Crystal record: Ag3Cd2AsO6 (C2/m)

Ag3Cd2AsO6 was built from Ag3Cd2BiO6 (C2/m; itself a constructed crystal) by replacing Bi by As.

Method
Our DFT code relaxed the cell in r2SCAN, with our DFT code's soft PAW datasets, plane waves to 500 eV, Gaussian smearing of 0.1 eV. A copy was also relaxed with the hybrid HSE06 (our DFT code), PBEsol (our DFT code) and the machine-learned potential MACE-MPA-0.

Computing times, on virtual CPUs of a shared AMD EPYC server
Method | k-points | One run
r2SCAN (our DFT code) | 7×7×6 | 2 min on 1 CPU
PBEsol (our DFT code) | 7×7×6 | 75 s on 1 CPU
r2SCAN (our DFT code, second run) | 7×7×6 | 82 s on 1 CPU
r2SCAN-L (VASP) | 7×7×6 | not given
HSE06 (our DFT code) | 7×7×6 | 96 s on 8 CPUs
MACE-MPA-0 | n/a | under 1 s on 1 CPU
One run is the wall time to compute the 12-atom cell from scratch, at fixed geometry with those k-points, plus any analysis of its bands, orbitals and charges, which differs between methods.

The density of states is a broadened average over interpolated bands, and can be 20% or more from the value at the Fermi level itself.

Structure
{"space_group": "C2/m (No. 12)", "abc_angstrom": [5.596, 9.755, 6.512], "angles": [90, 108.2, 90], "sites": [["O", "4i", 0.1632, 0, 0.3346], ["O", "8j", 0.0768, 0.3614, 0.3342], ["Ag", "2a", 0, 0, 0], ["Ag", "4g", 0, 0.3548, 0], ["Cd", "4h", 0, 0.1669, 0.5], ["As", "2d", 0, 0.5, 0.5]]}

Stability
At 0 K, PBEsol finds no imaginary vibration at the zone centre.

Properties
Property | r2SCAN | HSE06 | PBEsol | MACE-MPA-0
Band gap (eV) | 0.43 | 1.37 | 0.00 | n/a
Formation energy (eV/atom) | −0.923 | −0.797 | −0.807 | −0.908
Volume per atom (Å³) | 14.07 | 14.14 | 13.94 | 14.90
Bulk modulus (GPa) | 120 | n/a | 117 | 99
Density of states within 0.4 eV of E_F (states/eV per atom) | n/a | n/a | 0.15 | n/a
Shear modulus (GPa) | 29 | n/a | 29 | 29
Debye temperature from elasticity (K) | 280 | n/a | 281 | 283
Highest phonon at Γ (cm⁻¹) | n/a | n/a | 654 | 582

In r2SCAN the valence edge is mainly O p and Ag d; the conduction edge is mainly Ag s, O s and Ag d.